Relaxed crystal structures

SrRu4O12 (P2/m), relaxed in r2SCAN:
{"group": "P2/m", "cell": {"a": 5.195, "b": 8.998, "c": 5.27, "beta": 90.21}, "sites": [["Sr", "1a", 0, 0, 0], ["Ru", "2k", 0, 0.3361, 0.5], ["Ru", "2l", 0.5, 0.1682, 0.5], ["O", "2m", 0.3828, 0, 0.2987], ["O", "2n", 0.9051, 0.5, 0.2955], ["O", "4o", 0.8117, 0.1899, 0.3018], ["O", "4o", 0.3035, 0.3063, 0.3087]]}

Sr2Ru3O10 (P1), relaxed in r2SCAN:
{"group": "P1", "cell": {"a": 5.254, "b": 5.054, "c": 9.829, "alpha": 89.84, "beta": 89.98, "gamma": 119.52}, "sites": [["Sr", "1a", 0.971, 0.988, 0.274], ["Sr", "1a", -0.0315, -0.0108, 0.7266], ["Ru", "1a", 0.3061, 0.6559, 0.0003], ["Ru", "1a", 0.6441, 0.3268, 0.0002], ["Ru", "1a", 0.6565, 0.2572, 0.4999], ["O", "1a", 0.3568, 0.9939, 0.1129], ["O", "1a", 0.9736, 0.3513, 0.0989], ["O", "1a", 0.5921, 0.6138, 0.1108], ["O", "1a", 0.5927, -0.0117, 0.8885], ["O", "1a", -0.0214, 0.6321, 0.9013], ["O", "1a", 0.3579, 0.3692, 0.8887], ["O", "1a", 0.8495, 0.4422, 0.3512], ["O", "1a", 0.8486, 0.4387, 0.6487], ["O", "1a", 0.6776, -0.0868, 0.4998], ["O", "1a", 0.282, 0.1539, 0.5005]]}

SrRuO3(O2) (P-1), relaxed in r2SCAN:
{"group": "P-1", "cell": {"a": 5.167, "b": 5.157, "c": 9.362, "alpha": 88.07, "beta": 75.97, "gamma": 120.87}, "sites": [["Sr", "2i", 0.799, 0.8796, 0.3018], ["Ru", "2i", 0.3352, 0.6682, -0.001], ["O", "2i", 0.2987, 0.9484, 0.1252], ["O", "2i", 0.9243, 0.3268, 0.1185], ["O", "2i", 0.5584, 0.5878, 0.114], ["O", "2i", 0.2612, 0.3457, 0.4328], ["O", "2i", 0.4857, 0.2817, 0.4139]]}

Sr5Ru8O24(O2)2 (P-1), relaxed in r2SCAN:
{"group": "P-1", "cell": {"a": 5.206, "b": 5.204, "c": 24.878, "alpha": 89.02, "beta": 84.45, "gamma": 120.21}, "sites": [["Sr", "1a", 0, 0, 0], ["Sr", "2i", 0.8577, 0.9115, 0.2137], ["Sr", "2i", 0.7052, 0.8172, 0.4279], ["Ru", "2i", 0.2622, 0.6221, 0.1069], ["Ru", "2i", 0.5952, 0.2893, 0.1069], ["Ru", "2i", 0.121, 0.5348, 0.3203], ["Ru", "2i", 0.4536, 0.2007, 0.3206], ["O", "2i", 0.5794, 0.9742, 0.0641], ["O", "2i", 0.9581, 0.5955, 0.0641], ["O", "2i", 0.3363, 0.3524, 0.0641], ["O", "2i", 0.2779, 0.9372, 0.1496], ["O", "2i", 0.8993, 0.3158, 0.1496], ["O", "2i", 0.5212, 0.559, 0.1496], ["O", "2i", 0.435, 0.8868, 0.2772], ["O", "2i", 0.8161, 0.5062, 0.2776], ["O", "2i", 0.1943, 0.2634, 0.2779], ["O", "2i", 0.1366, 0.8484, 0.3644], ["O", "2i", 0.76, 0.2249, 0.3627], ["O", "2i", 0.3874, 0.4786, 0.3616], ["O", "2i", 0.2314, 0.3308, 0.4777], ["O", "2i", 0.4445, 0.2596, 0.4695]]}

Sr9Ru16O48(O2)2 (P-1), relaxed in r2SCAN:
{"group": "P-1", "cell": {"a": 5.211, "b": 5.21, "c": 45.807, "alpha": 89.45, "beta": 86.97, "gamma": 120.09}, "sites": [["Sr", "1a", 0, 0, 0], ["Sr", "2i", 0.9225, 0.9518, 0.1152], ["Sr", "2i", 0.845, 0.9036, 0.2304], ["Sr", "2i", 0.7677, 0.8554, 0.3456], ["Sr", "2i", 0.6803, 0.8016, 0.461], ["Ru", "2i", 0.2947, 0.6425, 0.0576], ["Ru", "2i", 0.6278, 0.3093, 0.0576], ["Ru", "2i", 0.2172, 0.5943, 0.1728], ["Ru", "2i", 0.5503, 0.2611, 0.1728], ["Ru", "2i", 0.1397, 0.546, 0.288], ["Ru", "2i", 0.4728, 0.2129, 0.288], ["Ru", "2i", 0.0635, 0.4989, 0.403], ["Ru", "2i", 0.3964, 0.1646, 0.4032], ["O", "2i", 0.5983, 0.9859, 0.0346], ["O", "2i", 0.9771, 0.6071, 0.0346], ["O", "2i", 0.3557, 0.3645, 0.0346], ["O", "2i", 0.3243, 0.9659, 0.0807], ["O", "2i", 0.9454, 0.3448, 0.0807], ["O", "2i", 0.5667, 0.5873, 0.0807], ["O", "2i", 0.5207, 0.9377, 0.1497], ["O", "2i", 0.8996, 0.5588, 0.1497], ["O", "2i", 0.2782, 0.3163, 0.1497], ["O", "2i", 0.2468, 0.9177, 0.1958], ["O", "2i", 0.8679, 0.2966, 0.1958], ["O", "2i", 0.4893, 0.5391, 0.1958], ["O", "2i", 0.4433, 0.8895, 0.2649], ["O", "2i", 0.8221, 0.5105, 0.2649], ["O", "2i", 0.2009, 0.2682, 0.2649], ["O", "2i", 0.1691, 0.8694, 0.311], ["O", "2i", 0.7904, 0.2482, 0.311], ["O", "2i", 0.4117, 0.4908, 0.311], ["O", "2i", 0.3638, 0.8422, 0.3798], ["O", "2i", 0.7452, 0.4615, 0.38], ["O", "2i", 0.1239, 0.2194, 0.3801], ["O", "2i", 0.0934, 0.8212, 0.4268], ["O", "2i", 0.716, 0.1976, 0.4259], ["O", "2i", 0.3424, 0.4501, 0.4253], ["O", "2i", 0.2254, 0.3259, 0.488], ["O", "2i", 0.4368, 0.2544, 0.4836]]}

Sr7Ru12O36(O2)2 (P1), relaxed in r2SCAN:
{"group": "P1", "cell": {"a": 5.212, "b": 5.209, "c": 35.414, "alpha": 88.48, "beta": 86.95, "gamma": 120.21}, "sites": [["Sr", "1a", 0, 0, 0], ["Sr", "1a", 0.9114, 0.9291, 0.1493], ["Sr", "1a", 0.8229, 0.8583, 0.2986], ["Sr", "1a", 0.7253, 0.7817, 0.448], ["Sr", "1a", 0.2753, 0.2201, 0.5512], ["Sr", "1a", 0.1775, 0.142, 0.7011], ["Sr", "1a", 0.0886, 0.0709, 0.8507], ["Ru", "1a", 0.2892, 0.631, 0.0746], ["Ru", "1a", 0.6222, 0.2982, 0.0746], ["Ru", "1a", 0.2005, 0.56, 0.2239], ["Ru", "1a", 0.5335, 0.2273, 0.2239], ["Ru", "1a", 0.1131, 0.4906, 0.3731], ["Ru", "1a", 0.4461, 0.1568, 0.3732], ["Ru", "1a", 0.5581, 0.846, 0.626], ["Ru", "1a", 0.8909, 0.5129, 0.6261], ["Ru", "1a", 0.4664, 0.7727, 0.7761], ["Ru", "1a", 0.7994, 0.4399, 0.7761], ["Ru", "1a", 0.3778, 0.7018, 0.9253], ["Ru", "1a", 0.7108, 0.3691, 0.9253], ["O", "1a", 0.5954, 0.9796, 0.0448], ["O", "1a", 0.9744, 0.6007, 0.0448], ["O", "1a", 0.3526, 0.3578, 0.0448], ["O", "1a", 0.3159, 0.9496, 0.1045], ["O", "1a", 0.937, 0.3284, 0.1045], ["O", "1a", 0.5588, 0.5714, 0.1045], ["O", "1a", 0.5068, 0.9086, 0.1941], ["O", "1a", 0.8857, 0.5298, 0.1941], ["O", "1a", 0.2641, 0.2869, 0.194], ["O", "1a", 0.2272, 0.8786, 0.2538], ["O", "1a", 0.8483, 0.2574, 0.2538], ["O", "1a", 0.47, 0.5003, 0.2538], ["O", "1a", 0.4167, 0.8389, 0.343], ["O", "1a", 0.7979, 0.4581, 0.3432], ["O", "1a", 0.1749, 0.215, 0.3435], ["O", "1a", 0.1407, 0.8085, 0.4037], ["O", "1a", 0.7622, 0.1869, 0.4031], ["O", "1a", 0.3903, 0.438, 0.4017], ["O", "1a", 0.2282, 0.3337, 0.4824], ["O", "1a", 0.4207, 0.235, 0.4808], ["O", "1a", 0.7737, 0.6546, 0.5165], ["O", "1a", 0.5866, 0.7598, 0.5182], ["O", "1a", 0.623, 0.1935, 0.5956], ["O", "1a", 0.2409, 0.5704, 0.5963], ["O", "1a", 0.8685, 0.8198, 0.5968], ["O", "1a", 0.8265, 0.1651, 0.656], ["O", "1a", 0.207, 0.787, 0.6559], ["O", "1a", 0.583, 0.5418, 0.6557], ["O", "1a", 0.7739, 0.1213, 0.7463], ["O", "1a", 0.1516, 0.7436, 0.7463], ["O", "1a", 0.5287, 0.4984, 0.7463], ["O", "1a", 0.4936, 0.0913, 0.806], ["O", "1a", 0.1142, 0.4706, 0.806], ["O", "1a", 0.7354, 0.7125, 0.806], ["O", "1a", 0.6841, 0.0504, 0.8955], ["O", "1a", 0.063, 0.6716, 0.8955], ["O", "1a", 0.4413, 0.4287, 0.8955], ["O", "1a", 0.4045, 0.0205, 0.9552], ["O", "1a", 0.0256, 0.3993, 0.9552], ["O", "1a", 0.6474, 0.6423, 0.9552]]}

Sr3Ru5O15(O2) (P-1), relaxed in r2SCAN:
{"group": "P-1", "cell": {"a": 5.208, "b": 5.206, "c": 30.098, "alpha": 89.19, "beta": 85.39, "gamma": 120.17}, "sites": [["Sr", "2i", 0.9411, 0.9634, 0.088], ["Sr", "2i", 0.8235, 0.8904, 0.2641], ["Sr", "2i", 0.6958, 0.8119, 0.4405], ["Ru", "2i", 0.3335, 0.6665, 0], ["Ru", "2i", 0.2157, 0.5933, 0.176], ["Ru", "2i", 0.5487, 0.2604, 0.1761], ["Ru", "2i", 0.0991, 0.5214, 0.3519], ["Ru", "2i", 0.4318, 0.1872, 0.3521], ["O", "2i", 0.3545, 0.9847, 0.0352], ["O", "2i", 0.9757, 0.3635, 0.0352], ["O", "2i", 0.5974, 0.6065, 0.0352], ["O", "2i", 0.5277, 0.9421, 0.1408], ["O", "2i", 0.9065, 0.5633, 0.1408], ["O", "2i", 0.2849, 0.3205, 0.1408], ["O", "2i", 0.2365, 0.9116, 0.2112], ["O", "2i", 0.8579, 0.2903, 0.2113], ["O", "2i", 0.4796, 0.5333, 0.2113], ["O", "2i", 0.4079, 0.8701, 0.3164], ["O", "2i", 0.7892, 0.4894, 0.3168], ["O", "2i", 0.1675, 0.2469, 0.3169], ["O", "2i", 0.1201, 0.8384, 0.3882], ["O", "2i", 0.7432, 0.2148, 0.3869], ["O", "2i", 0.3702, 0.4681, 0.3859], ["O", "2i", 0.2285, 0.3291, 0.4817], ["O", "2i", 0.4405, 0.2572, 0.4749]]}

Sr7Ru12O36(O2)2 (P-1), relaxed in r2SCAN:
{"group": "P-1", "cell": {"a": 5.209, "b": 5.208, "c": 35.332, "alpha": 89.31, "beta": 86.05, "gamma": 120.14}, "sites": [["Sr", "1a", 0, 0, 0], ["Sr", "2i", 0.8992, 0.9376, 0.1497], ["Sr", "2i", 0.7987, 0.8753, 0.2994], ["Sr", "2i", 0.6883, 0.8076, 0.4494], ["Ru", "2i", 0.2831, 0.6353, 0.0749], ["Ru", "2i", 0.6162, 0.3023, 0.0749], ["Ru", "2i", 0.1823, 0.5729, 0.2245], ["Ru", "2i", 0.5154, 0.2399, 0.2245], ["Ru", "2i", 0.0829, 0.5118, 0.374], ["Ru", "2i", 0.4156, 0.1775, 0.3742], ["O", "2i", 0.5915, 0.9818, 0.0449], ["O", "2i", 0.9704, 0.603, 0.0449], ["O", "2i", 0.3487, 0.3602, 0.0449], ["O", "2i", 0.3078, 0.9558, 0.1048], ["O", "2i", 0.9289, 0.3346, 0.1048], ["O", "2i", 0.5504, 0.5773, 0.1048], ["O", "2i", 0.4908, 0.9194, 0.1946], ["O", "2i", 0.8696, 0.5406, 0.1946], ["O", "2i", 0.2481, 0.2979, 0.1946], ["O", "2i", 0.2068, 0.8934, 0.2544], ["O", "2i", 0.8281, 0.2722, 0.2545], ["O", "2i", 0.4497, 0.515, 0.2545], ["O", "2i", 0.3881, 0.8582, 0.3438], ["O", "2i", 0.7694, 0.4775, 0.3441], ["O", "2i", 0.1479, 0.2352, 0.3443], ["O", "2i", 0.1076, 0.8311, 0.4049], ["O", "2i", 0.7305, 0.2074, 0.4038], ["O", "2i", 0.3572, 0.4604, 0.403], ["O", "2i", 0.2271, 0.328, 0.4845], ["O", "2i", 0.4389, 0.2565, 0.4786]]}

SrRuO3(O2) (P-1), relaxed in r2SCAN+U:
{"group": "P-1", "cell": {"a": 5.154, "b": 5.146, "c": 9.391, "alpha": 88.33, "beta": 75.76, "gamma": 120.77}, "sites": [["Sr", "2i", 0.7966, 0.8808, 0.3031], ["Ru", "2i", 0.3348, 0.6676, -0.0009], ["O", "2i", 0.2962, 0.9496, 0.1248], ["O", "2i", 0.9235, 0.3255, 0.1192], ["O", "2i", 0.5584, 0.5895, 0.1153], ["O", "2i", 0.26, 0.3461, 0.4334], ["O", "2i", 0.4866, 0.2835, 0.4122]]}

Sr7Ru12O36(O2)2 (C2/m), relaxed in r2SCAN:
{"group": "C2/m", "cell": {"a": 5.193, "b": 9.043, "c": 35.375, "beta": 86.09}, "sites": [["Sr", "2a", 0, 0, 0], ["Sr", "4i", 0.9288, 0, 0.1491], ["Sr", "4i", 0.8575, 0, 0.2983], ["Sr", "4i", 0.7932, 0, 0.4476], ["Ru", "8j", 0.9644, 0.3336, 0.0746], ["Ru", "8j", 0.8933, 0.3336, 0.2237], ["Ru", "8j", 0.8212, 0.3334, 0.3729], ["O", "4i", 0.5994, 0, 0.0447], ["O", "8j", 0.1671, 0.1895, 0.0447], ["O", "4i", 0.3295, 0, 0.1044], ["O", "8j", 0.7617, 0.1895, 0.1044], ["O", "4i", 0.5281, 0, 0.1938], ["O", "8j", 0.096, 0.1895, 0.1939], ["O", "4i", 0.2584, 0, 0.2536], ["O", "8j", 0.6906, 0.1895, 0.2535], ["O", "4i", 0.4581, 0, 0.3432], ["O", "8j", 0.0249, 0.1902, 0.3429], ["O", "4i", 0.1817, 0, 0.4017], ["O", "8j", 0.6172, 0.19, 0.4032], ["O", "8j", 0.1934, 0.074, 0.484]]}
